Relaxed structures: amorphous Si70Sr30 oxynitride with 25% N

A learned potential made each cell by melting and quenching, and set its density. DFT then relaxed only the atoms.

A cell of the glass (N12O36Si22Sr10), relaxed in r2SCAN:
80
Lattice="10.4622 0 0 0 10.4622 0 0 0 10.4622" pbc="T T T"
N 2.828 9.485 0.075
Sr 9.006 0.752 0.368
O 8.403 5.425 0.668
N 0.061 3.348 0.791
Sr 4.511 4.411 0.791
Si 6.053 10.216 0.766
O 0.464 8.523 0.967
N 4.996 8.77 1.011
Si 9.727 4.771 1.395
O 7.429 9.823 1.482
Si 3.704 9.894 1.588
N 4.858 0.773 1.675
O 0.284 5.974 1.656
Sr 7.104 7.488 2.026
Si 0.286 7.511 2.292
Si 0.175 2.724 2.433
O 9.97 1.297 2.614
O 9.521 4.013 2.879
O 9.305 7.788 2.929
O 6.891 2.087 2.988
O 4.656 5.571 2.977
O 2.964 9.758 2.984
Si 5.39 1.65 3.095
O 1.439 2.948 3.376
O 4.472 3.029 3.397
O 1.395 7.339 3.449
Sr 3.72 7.652 3.995
Si 4.754 4.472 4.129
Sr 0.935 5.057 4.449
O 6.548 7.174 4.448
O 4.972 0.869 4.545
Sr 8.596 1.796 4.562
Sr 2.324 1.027 4.856
O 6.168 4.542 5
O 7.272 10.166 4.968
Sr 8.721 8.361 5.175
O 3.577 4.815 5.279
Si 6.67 6.064 5.597
Si 5.832 10.387 5.591
O 8.342 5.949 5.824
O 4.807 9.093 5.867
O 1.839 3.425 6.427
O 2.461 7.996 6.449
N 9.668 3.781 6.516
N 0.317 1.147 6.561
O 0.208 6.426 6.724
Si 3.214 4.26 6.839
Si 9.368 5.35 6.967
O 10.421 8.995 6.98
O 6.066 0.679 7.052
Si 0.427 2.744 7.081
N 6.012 6.218 7.105
Si 3.7 8.971 7.128
Si 1.018 7.782 7.263
O 3.042 10.404 7.261
O 4.265 3.244 7.451
Sr 6.612 3.347 7.468
Si 10.165 0.061 7.719
O 2.841 5.532 7.781
O 7.062 8.762 7.769
N 8.617 0.465 8.192
Si 6.077 7.488 8.17
Si 7.055 10.371 8.265
O 8.707 5.484 8.463
N 4.547 8.309 8.498
O 0.676 2.706 8.71
N 1.416 7.662 8.904
Sr 3.828 1.27 9.033
Si 2.317 6.18 9.233
O 0.449 10.17 9.26
O 6.761 6.91 9.642
N 6.237 0.354 9.674
O 6.593 4.236 9.673
O 1.188 5.091 9.661
Si 7.587 5.477 9.664
Si 1.247 3.505 10.008
Si 1.257 8.967 10.06
Si 3.998 8.147 10.17
O 2.715 3.016 10.393
N 3.478 6.551 10.376

A cell of the glass (N12O35Si22Sr9), relaxed in r2SCAN:
78
Lattice="10.3563 0 0 0 10.3563 0 0 0 10.3563" pbc="T T T"
N 7.101 8.707 0.345
O 2.128 1.858 0.392
Si 8.577 7.733 0.412
Sr 0.983 9.99 0.667
O 6.701 3.552 0.98
Sr 4.439 2.362 1.239
O 5.542 0.388 1.305
Si 2.233 5.257 1.298
Si 3.337 8.038 1.534
O 0.709 5.762 1.642
Si 6.152 9.364 1.701
O 3.212 6.44 1.93
O 4.936 8.21 1.854
N 9.024 7.538 2.07
O 2.626 3.944 2.217
O 8.702 4.923 2.23
Si 7.541 3.771 2.333
O 2.423 8.992 2.39
N 9.63 10.323 2.429
O 8.476 2.435 2.536
Si 9.771 6.044 2.649
Si 8.77 9.013 2.983
O 0.79 2.062 3.121
Si 9.574 1.454 3.181
N 7.03 9.246 3.219
Si 2.088 2.98 3.444
Sr 5.167 6.056 3.53
O 6.578 4.156 3.573
O 3.411 2.056 3.763
N 10.217 6.012 4.35
O 9.452 8.63 4.403
Sr 1.434 9.725 4.46
O 1.804 3.988 4.642
O 5.425 0.618 4.673
O 9.248 1.258 4.766
Si 6.295 9.634 4.751
Si 4.159 1.561 5.248
O 2.808 7.436 5.15
Si 9.647 7.317 5.335
Si 0.565 4.714 5.472
N 5.512 8.202 5.479
O 8.086 6.909 5.801
N 3.061 0.605 6.046
N 9.765 3.634 5.957
Sr 7.037 3.733 5.964
O 7.438 9.508 5.991
O 4.745 2.811 6.05
O 4.782 5.825 6.058
Si 4.177 7.316 6.108
Si 9.605 2.006 6.209
Si 6.987 7.957 6.414
Si 1.773 7.101 6.499
N 0.34 7.979 6.503
O 0.504 0.919 6.668
N 1.423 5.484 6.738
O 8.383 1.737 7.239
Si 2.053 0.897 7.307
N 3.174 7.591 7.541
Sr 3.522 4.345 7.625
Sr 9.315 9.777 7.94
N 7.017 7.656 8.072
O 2.076 2.28 8.199
O 6.989 4.659 8.26
O 2.239 9.996 8.449
Si 3.272 8.758 8.766
Si 6.984 6.059 8.963
O 4.849 9.191 8.98
Sr 0.392 5.88 9.12
O 10.287 1.116 9.449
Si 6.053 8.205 9.42
Sr 8.308 2.764 9.547
Si 1.075 2.288 9.612
O 0.186 3.63 9.674
O 5.624 6.618 9.747
O 9.791 8.303 9.886
O 8.245 6.253 10.02
O 2.537 5.085 10.115
O 2.873 8.24 10.292

A cell of the glass (N12O36Si22Sr10), relaxed in r2SCAN:
80
Lattice="10.4622 0 0 0 10.4622 0 0 0 10.4622" pbc="T T T"
O 2.152 1.258 0.032
Si 1.6 6.051 0.113
O 3.161 6.565 0.053
Sr 0.303 2.865 0.535
O 7.724 9.242 0.602
Si 3.567 1.639 0.694
Sr 2.546 9.284 0.727
O 5.364 5.505 0.81
N 8.624 1.345 0.884
O 4.914 8.138 1.103
Si 4.341 6.647 1.261
Sr 9.465 7.658 1.307
O 4.228 0.459 1.521
O 3.313 3.023 1.579
Sr 7.402 4.544 1.714
N 1.053 6.01 1.696
O 0.43 9.436 1.771
Sr 6.134 9.822 2.416
Si 8.724 1.677 2.522
O 9.364 3.163 2.682
O 3.487 6.553 2.678
O 8.074 6.537 2.781
Si 3.47 3.387 3.15
Si 1.984 5.967 3.107
Si 0.352 9.972 3.253
O 9.685 0.674 3.431
O 7.242 1.67 3.386
O 4.859 4.186 3.394
O 2.211 4.353 3.536
O 1.857 0.035 3.6
O 3.361 2.088 4.088
Si 7.814 6.676 4.346
O 10.399 8.777 4.279
O 7.145 8.246 4.466
Si 2.446 0.948 4.81
N 1.499 6.526 4.753
Sr -0.001 3.323 4.944
Si 5.448 4.647 4.884
N 6.894 5.445 4.963
Si 6.951 1.894 5.051
O 9.23 6.696 5.236
Si 0.172 7.564 5.334
O 5.805 3.065 5.413
N 6.262 0.293 5.493
O 3.434 0.012 5.708
O 1.278 1.488 5.717
O 8.296 2.412 5.739
N 4.25 5.647 5.698
Si 6.848 9.133 5.797
Si 2.512 5.752 6.06
Si 4.848 10.333 6.443
N 5.333 8.634 6.578
O 8.154 9.133 6.717
N 1.823 4.406 6.778
Si 4.586 6.987 6.86
N 0.295 8.246 6.993
Sr 7.674 4.357 7.148
N 2.861 7.021 7.232
O 4.808 0.722 7.827
O 9.974 5.198 7.919
Si 9.281 8.837 7.865
O 5.527 6.372 8.027
Sr 1.192 0.699 8.063
Si 0.885 4.218 8.122
Si 1.642 7.888 8.111
O 6.257 3.013 8.394
O 0.256 2.814 8.511
O 8.627 7.423 8.543
O 2.341 9.151 8.784
Si 5.732 1.602 8.893
N 9.402 10.045 9.01
Si 9.656 6.275 9.106
Sr 4.334 4.566 9.163
O 6.797 0.506 9.444
Sr 6.214 8.282 9.405
N 0.725 7.053 9.458
O 1.637 4.634 9.646
O 4.622 2.132 9.998
Si 8.292 0.096 10.235
O 8.984 5.546 10.358

A cell of the glass (N12O37Si23Sr9), relaxed in r2SCAN:
81
Lattice="10.4788 0 0 0 10.4788 0 0 0 10.4788" pbc="T T T"
N 8.129 2.938 0.255
O 6.763 9.976 0.498
Sr 2.99 2.522 0.596
O 5.51 1.916 0.703
Si 9.573 2.057 0.7
O 9.671 0.518 1.033
N 9.473 5.51 0.975
Sr 7.969 7.783 0.953
Si 3.225 5.934 1.293
Sr 1.064 9.326 1.303
Si 5.934 0.429 1.499
Si 8.525 4.186 1.517
O 1.634 6.408 1.543
O 4.189 7.271 1.499
O 4.596 9.925 1.798
O 3.601 4.574 2.012
N 9.781 3.009 2.143
Si 0.08 6.154 2.099
O 7.318 4.463 2.497
Si 4.45 8.491 2.527
O 10.052 7.605 2.665
O 3.276 1.73 2.825
O 6.574 0.971 2.856
O 0.938 0.317 3.24
Sr 8.89 0.621 3.317
Sr 5.394 3.263 3.343
O 5.849 8.2 3.384
O 3.092 8.457 3.444
O 0.173 5.174 3.506
Si 10.461 3.532 3.594
Si 2.077 1.287 3.776
O 1.332 2.797 4.154
O 9.353 3.174 4.752
Si 3.322 8.059 5.037
Si 6.067 8.613 4.98
O 7.598 9.298 5.02
Sr 9.8 7.311 5.143
O 2.6 0.794 5.284
N 3.811 6.501 5.317
N 4.569 9.314 5.422
O 5.961 4.779 5.668
O 9.093 0.761 5.837
O 1.887 8.332 5.788
O 6.328 7.321 5.965
Si 3.982 0.329 6.088
Si 9.106 2.396 6.18
Si 5.138 6.163 6.21
N 4.811 1.768 6.296
N 7.433 2.664 6.436
Sr 2.48 3.192 6.41
Si 8.089 10.059 6.459
Si 7.025 4.232 6.758
Si 6.232 1.585 7.188
O 0.354 6.809 7.221
O 9.084 8.983 7.183
N 6.791 0.014 7.339
N 10.184 2.932 7.323
Si 1.543 7.866 7.353
O 3.566 10.232 7.626
N 4.895 5.742 7.895
N 7.59 5.119 7.983
O 1.733 1.479 8.229
O 2.233 4.687 8.161
O 2.834 7.33 8.179
N 1.11 9.294 8.173
Si 0.159 1.88 8.518
Si 3.297 5.799 8.568
Si 9.932 9.396 8.583
Si 2.289 10.444 8.617
O 9.708 0.553 8.692
O 6.133 2.201 8.72
Sr 10.098 5.157 8.876
Si 6.278 5.611 8.987
Sr 5.461 9.113 9.081
O 6.505 7.005 9.726
O 9.615 8.516 9.854
O 0.251 2.54 10.046
O 5.967 4.376 10.077
Si 6.516 2.834 10.164
O 3.375 5.714 10.175
O 2.683 10.474 10.159

A cell of the glass (N12O36Si22Sr10), relaxed in r2SCAN:
80
Lattice="10.4622 0 0 0 10.4622 0 0 0 10.4622" pbc="T T T"
O 2.146 3.479 0.417
O 4.671 3.035 0.629
Si 0.713 4.267 0.613
O 10.346 0.348 0.664
Si 8.474 3.008 0.821
O 5.707 6.246 0.751
O 3.583 7.938 0.873
Si 4.086 6.398 1.019
Si 4.389 9.428 1.044
O 7.296 4.062 1.109
O 8.358 6.337 1.216
Sr 8.093 9.325 1.154
N 10.108 3.147 1.271
Si 6.938 5.588 1.56
N 0.782 5.628 1.694
Si 10.162 1.489 1.764
O 5.778 9.181 1.779
O 10.106 8.079 1.869
N 8.314 1.64 1.958
O 3.442 10.313 2.016
Si 9.771 6.544 2.066
N 3.584 5.679 2.498
Sr 3.216 2.303 2.556
Sr 1.36 9.387 2.819
O 0.672 1.284 3.022
Si 1.877 5.475 3.094
N 6.515 5.65 3.21
Si 7.794 1.902 3.589
N 9.276 6.162 3.721
O 1.748 4.04 3.794
Si 4.815 5.548 3.778
O 6.196 1.656 3.851
O 4.747 3.94 4.203
Si 7.878 5.239 4.207
N 1.464 6.803 4.241
O 7.412 9.018 4.26
Sr 5.132 9.503 4.308
N 8.113 3.449 4.371
O 8.719 0.823 4.492
O 10.013 8.786 4.676
Si 10.274 7.129 4.762
Si 5.226 2.533 4.946
N 4.37 6.718 4.911
O 3.913 1.617 4.988
Si 8.616 9.679 5.011
Sr 0.134 2.523 5.1
Si 2.779 7.042 5.441
O 2.639 8.725 5.669
N 7.53 5.354 5.903
Si 7.511 3.584 6.08
O 1.243 0.569 6.261
O 9.857 6.751 6.301
N 6.014 2.9 6.386
O 8.518 9.798 6.643
O 2.512 6.164 6.762
Si 2.003 9.732 6.849
Sr 2.723 2.379 7.044
Si 8.457 6.279 7.018
O 8.627 3.053 7.116
Sr 4.943 5.913 7.388
O 7.557 7.515 7.581
N 5.907 9.807 7.571
O 3.31 10.373 7.686
Si 7.442 9.195 7.794
O 0.414 2.925 7.918
O 1.073 8.984 7.916
O 8.82 5.265 8.209
O 4.037 7.877 8.435
Si 4.505 9.401 8.399
Si 9.579 3.77 8.481
Sr 10.134 0.443 8.592
O 3.958 3.551 8.646
Sr 5.998 1.823 8.825
Sr 1.686 6.91 8.854
O 8.106 9.669 9.192
O 8.536 2.856 9.619
O 0.113 4.721 9.652
O 4.557 10.043 9.97
Si 3.639 3.835 10.199
O 3.489 5.524 10.223

A cell of the glass (N12O35Si22Sr9), relaxed in r2SCAN:
78
Lattice="10.3563 0 0 0 10.3563 0 0 0 10.3563" pbc="T T T"
O 8.871 7.128 0.039
O 2.582 9.184 0.241
Si 6.635 9.688 0.581
N 6.923 0.982 0.783
O 6.571 6.196 0.81
O 5.042 9.476 0.898
N 6.762 3.45 0.987
Si 3.135 5.883 1.095
Si 7.859 7.163 1.253
Si 3.634 8.858 1.445
Si 3.814 2.852 1.516
N 4.212 4.605 1.535
Sr 9.901 4.646 1.602
O 1.62 5.986 1.648
O 3.887 7.246 1.584
O 7.416 8.692 1.613
Si 5.97 4.882 1.688
O 2.207 2.638 1.993
Si 6.469 2.054 2.086
N 4.886 2.07 2.598
O 8.591 6.521 2.618
O 3.158 9.411 2.854
O 7.632 1.808 3.226
N 6.403 5.093 3.287
Si 1.636 2.648 3.556
N 0.28 3.587 3.648
Sr 1.489 7.788 3.605
O 1.17 1.024 3.731
Si 7.65 5.979 3.942
Sr 3.885 0.603 4.479
O 7.175 7.459 4.521
O 2.866 2.909 4.552
Si 7.832 1.357 4.754
Sr 4.457 4.737 4.822
Si 10.348 4.491 4.993
N 8.654 4.976 5.02
O 7.102 10.26 4.967
O 0.903 5.854 5.075
Si 0.515 0.542 5.156
O 9.346 1.168 5.3
N 3.174 7.014 5.342
Si 6.857 8.693 5.522
N 0.584 9.3 5.522
O 7.219 2.534 5.706
O 5.226 8.848 5.756
Si 7.631 4.103 6.131
O 1.464 1.303 6.261
Si 1.921 6.335 6.299
O 0.633 3.774 6.363
O 6.345 4.978 6.418
Si 3.996 7.962 6.445
O 7.629 8.458 6.882
O 3.004 9.288 6.899
Si 1.286 8.944 7.038
Si 1.538 2.654 7.121
O 2.728 5.178 7.21
N 1.173 7.311 7.399
O 8.543 3.972 7.492
O 3.11 2.581 7.703
N 4.537 7.209 7.89
Sr 8.728 10.259 7.887
O 0.455 2.414 8.387
Si 3.726 5.813 8.378
Sr 7.042 6.605 8.372
O 0.697 9.739 8.373
Si 9.48 3.403 8.684
O 4.678 4.514 8.748
O 5.814 2.233 8.795
Si 4.256 2.942 8.911
Sr 4.434 9.773 8.858
O 8.445 2.246 9.338
O 6.853 9.334 9.385
O 9.962 4.53 9.649
O 2.917 6 9.802
Sr 0.802 7.342 9.752
Si 6.938 2.3 10.04
Sr 1.485 1.001 10.338
N 3.623 2.27 10.281
